Relaxed surfaces of GdTaO3 (P21)

Miller indices refer to the conventional cell with roughly a = 5.7 Å, b = 5.2 Å, c = 8.8 Å, beta = 99.1°. A slab's termination, or an adsorbate's site, needn't be the most stable one. Unless it was free, the lattice is the bulk crystal's, which may come from another functional.

A (001) slab (8 Gd, 24 O and 8 Ta atoms, net moment 1.8 μB), relaxed in r2SCAN with the first 16 atoms held:
40
Lattice="5.198 0 0 0 5.7492 0 0 0 30.9078" pbc="T T F"
Ta 0.899 0.721 13.172
Ta 3.484 2.159 13.18
Ta 0.885 3.59 13.216
Ta 3.498 5.028 13.223
O 2.631 0.73 14.539
O 0.004 2.142 14.455
O 0.034 5.043 14.48
O 2.636 3.585 14.554
Gd 3.865 2.178 16.386
Gd 1.48 5.058 16.354
O 0.074 0.734 17.405
O 0.074 3.62 17.402
O 2.673 0.741 17.658
O 2.673 3.627 17.654
Gd 1.266 2.182 18.673
Gd 4.079 5.052 18.706
Gd 1.442 0.692 7.732
Gd 3.921 3.564 7.728
O 0.078 2.121 8.78
O 0.08 5.006 8.782
O 2.683 2.128 8.957
O 2.685 5.007 8.952
Gd 1.293 3.567 10.021
Gd 4.069 0.689 10.064
O 0.038 2.165 11.836
O 2.628 0.706 11.907
O 2.608 3.607 11.935
O 0.033 5.019 11.851
O 0.033 0.76 20.503
O 0.019 3.64 20.492
O 2.58 2.171 20.583
O 2.651 5.079 20.563
Ta 0.937 5.043 21.842
Ta 3.51 0.792 21.881
Ta 0.834 2.221 21.881
Ta 3.435 3.594 21.863
O 0.01 0.715 23.006
O 2.587 2.161 23.034
O 5.182 3.688 22.997
O 2.612 5.09 23.018

A (10-2) slab (12 Gd, 36 O and 12 Ta atoms), relaxed in r2SCAN:
60
Lattice="5.198 0 0 0 13.3145 0 0 0 25.7241" pbc="T T F"
O 5.115 6.903 7.636
Ta 1.033 8.677 7.966
O 2.669 1.119 8.126
O 0.43 10.504 8.14
Gd 1.542 2.913 8.348
Gd 1.232 12.711 8.346
O 0.132 1.345 8.446
O 2.861 9.162 8.496
O 2.541 5.343 8.581
Ta 3.414 7.232 8.654
O 5.196 4.283 9.526
Ta 0.823 6.241 9.536
O 5.151 8.218 9.711
O 2.666 12.211 9.928
Gd 3.851 0.862 9.985
Gd 4.117 10.472 10.054
O 0.07 12.459 10.218
O 2.572 3.132 10.439
Ta 3.453 5.102 10.494
O 2.55 7.01 10.526
O 5.158 2.154 11.443
Ta 0.848 4.065 11.475
O 5.191 6.017 11.51
O 2.669 10.047 11.807
Gd 1.485 11.991 11.897
Gd 1.252 8.311 12.01
O 0.073 10.242 12.021
O 2.588 0.975 12.3
Ta 3.438 2.951 12.413
O 2.597 4.882 12.42
Ta 0.84 1.851 13.31
O 5.196 13.234 13.304
O 5.187 3.827 13.424
O 2.671 7.875 13.703
Gd 3.851 9.806 13.714
Gd 4.084 6.126 13.827
O 0.069 8.069 13.917
Ta 3.447 0.737 14.249
O 2.592 12.099 14.214
O 2.559 2.648 14.28
O 5.15 11.106 15.199
Ta 0.855 13.015 15.23
O 5.171 1.67 15.284
O 2.668 5.658 15.505
Gd 1.252 3.94 15.738
Gd 1.517 7.645 15.67
O 0.067 5.905 15.795
O 2.553 9.898 16.014
O 2.597 0.52 16.198
Ta 3.423 11.875 16.188
Ta 0.816 10.885 17.071
O 5.141 12.774 17.142
O 0.265 8.956 17.232
O 2.732 3.456 17.276
Gd 4.143 1.888 17.376
Gd 3.831 5.405 17.377
O 0.07 3.683 17.598
O 3.029 7.613 17.586
Ta 3.632 9.44 17.758
O 2.517 11.214 18.088

A (11-1) slab (12 Gd, 36 O and 12 Ta atoms), relaxed in r2SCAN with the first 23 atoms held:
60
Lattice="7.7507 0 0 3.2348 9.1442 0 0 0 26.2906" pbc="T T F"
O 6.528 2.051 11.343
O 4.815 8.332 11.294
Ta 4.87 0.7 11.451
O 8.648 5.634 12.217
O 9.743 8.705 12.169
O 3.718 2.305 12.278
O 4.76 5.395 12.285
Ta 2.069 0.997 12.357
Gd 6.774 4.405 12.54
Gd 2.76 4.426 12.704
O 6.936 8.958 13.1
O 8.642 2.679 13.156
Ta 7.016 1.273 13.286
Gd 5.034 7.19 13.638
Gd 8.762 7.27 13.774
O 0.93 0.2 13.983
O 3.022 6.252 14.035
O 5.851 2.885 14.075
O 6.9 6.01 14.12
Ta 4.196 1.577 14.211
O 5.845 0.421 14.947
O 3.042 3.285 14.996
Ta 1.384 1.933 15.105
O 1.97 0.92 7.868
Ta 3.794 8.732 8.001
O 8.475 4.149 8.477
O 4.606 4.18 8.5
O 5.183 7.498 8.561
O 7.109 1.082 8.668
Gd 2.648 3.116 8.794
Ta 8.747 8.898 8.766
Gd 6.524 3.273 8.968
O 4.311 1.373 9.482
O 10.357 7.744 9.486
Ta 2.711 0.011 9.652
Gd 8.616 5.912 9.922
Gd 4.577 5.869 10.03
O 7.6 8.074 10.344
O 1.603 1.658 10.439
O 2.705 4.697 10.411
O 6.619 4.964 10.353
Ta 7.653 0.36 10.607
O 3.043 0.818 15.822
O 8.015 3.565 15.941
O 5.062 6.946 15.896
Ta 6.357 2.265 16.011
O 8.87 6.701 15.971
Gd 3.171 5.794 16.307
Gd 6.871 5.684 16.412
O 5.187 3.917 16.642
O 8.003 1.155 16.759
Ta 3.69 2.514 16.889
Gd 8.926 8.38 17.406
O 5.24 1.453 17.546
Gd 5.095 8.544 17.48
O 2.536 4.071 17.648
Ta 1.047 2.813 17.746
O 3.142 7.502 17.81
O 6.982 7.458 17.864
O 2.396 1.581 18.371

A (011) slab (12 Gd, 36 O and 12 Ta atoms, net moment 1.5 μB), relaxed in r2SCAN with the first 20 atoms held:
60
Lattice="5.7492 0 0 -1.3883 10.1036 0 0 0 27.9734" pbc="T T F"
O 0.776 8.922 12.147
O 3.631 8.937 12.151
Gd 2.182 6.718 12.259
O 0.741 5.124 12.942
O 3.627 5.121 12.94
Gd 2.178 3.42 13.31
O 2.142 1.076 13.464
O 5.043 1.082 13.502
Ta -0.667 9.619 13.571
Ta 2.202 9.664 13.582
O -0.682 7.649 14.411
O 2.219 7.686 14.399
Gd -0.698 5.299 14.687
O 0.734 3.57 15.041
O 3.62 3.567 15.039
Gd 5.058 1.945 15.706
Ta 0.771 8.295 15.792
Ta 3.64 8.326 15.826
O -0.658 9.9 15.759
O 2.197 9.91 15.771
Gd 2.19 9.518 7.846
O 2.196 1.365 7.967
O 4.968 1.38 7.979
O 0.832 7.874 8.237
O 3.534 7.859 8.225
Gd 2.172 6.128 8.808
Ta 0.716 2.143 9.143
O 2.126 3.682 9.053
Ta 3.571 2.232 9.197
O 5.045 3.643 9.164
Gd -0.701 7.989 9.81
O 0.7 0.21 10.016
O 3.6 0.227 9.996
O 0.748 6.311 10.492
O 3.603 6.302 10.488
Gd 5.064 4.689 11.19
O 0.723 2.431 11.323
Ta 2.153 0.836 11.371
Ta 5.026 0.866 11.409
O 3.58 2.442 11.358
O 0.783 6.247 16.559
O 3.637 6.258 16.568
Gd 2.171 3.928 16.739
O 3.613 2.35 17.503
O 0.72 2.364 17.509
O 0.763 8.486 17.903
Ta -0.658 6.939 17.958
Ta 2.211 6.985 17.966
O 3.661 8.512 17.962
Gd 2.153 0.69 18.115
O -0.626 4.954 18.795
O 2.197 4.99 18.818
Gd 5.011 2.449 19.239
O 0.638 0.733 19.741
O 3.672 0.707 19.73
Ta 3.675 5.665 20.137
Ta 0.776 5.764 20.1
Gd 3.652 9.248 20.116
O -0.674 7.21 20.161
O 2.242 7.22 20.16

A (111) slab (16 Gd, 48 O and 16 Ta atoms, net moment 1.6 μB), relaxed in r2SCAN with the first 32 atoms held:
80
Lattice="7.7507 0 0 2.4563 9.8983 0 0 0 28.4689" pbc="T T F"
Gd 7.742 7.36 11.802
O 4.7 9.467 11.93
Gd 3.719 7.313 11.954
Ta 0.605 0.866 12.286
O 5.072 2.269 12.294
Gd 5.996 4.427 12.381
Gd 1.981 4.32 12.508
O 9.644 8.95 12.745
O 3.981 5.283 12.94
Ta 5.555 0.399 13.117
O 7.87 5.495 13.07
O 2.263 1.858 13.211
O 6.872 8.559 13.626
Ta 5.207 9.797 13.947
O 7.204 1.339 14.029
O 4.037 7.996 14.44
O 6.122 4.344 14.632
O 2.243 4.569 14.753
Ta 2.388 9.32 14.796
O 4.377 0.943 14.898
Gd 4.256 5.495 15.177
Gd 7.984 5.449 15.329
O 8.965 7.602 15.305
O 1.586 0.404 15.669
Ta 7.326 8.9 15.661
Gd 2.51 2.562 15.756
Gd 6.246 2.456 15.883
O 6.158 7.085 16.119
O 8.246 3.418 16.315
O 4.384 3.63 16.445
Ta 4.525 8.432 16.492
O 8.984 9.892 16.586
O 9.483 8.325 7.842
O 0.543 1.828 7.859
O 5.603 8.283 7.858
Ta 6.922 3.132 8.258
Gd 3.646 9.284 8.374
O 5.558 1.579 8.53
O 3.626 4.796 8.517
Gd 7.522 9.112 8.501
Ta 4.008 2.936 9.004
Gd 1.876 6.249 8.976
Gd 5.515 6.307 9.035
O 8.339 4.177 9.091
O 2.889 1.088 9.322
O 7.602 7.2 9.535
O 3.698 7.483 9.669
Ta 1.239 2.303 9.806
O 5.699 3.712 9.943
O 0.147 0.524 10.249
Ta 6.189 1.745 10.607
O 2.905 3.222 10.733
O 7.504 9.868 11.029
O 1.898 6.224 11.23
O 5.75 6.433 11.309
Ta 3.404 1.29 11.426
O 7.831 2.791 11.571
O 3.426 6.704 16.967
Ta 9.507 7.945 17.286
O 6.17 9.375 17.434
O 8.346 6.155 17.76
O 2.535 2.389 18.029
Ta 6.684 7.441 18.135
O 6.381 2.619 18.162
O 3.415 8.898 18.239
Gd 8.416 3.491 18.645
Gd 4.364 3.551 18.718
O 5.552 5.726 18.732
Ta 3.891 6.973 18.985
O 8.374 8.419 19.001
Gd 2.569 0.539 19.317
Gd 6.447 0.73 19.304
O 2.753 5.203 19.274
Ta 9.008 6.591 19.75
O 0.648 1.561 19.832
O 4.475 1.547 19.869
O 5.582 7.973 19.929
O 7.787 4.963 20.38
O 2.764 7.472 20.571
Ta 6.474 6.313 20.688
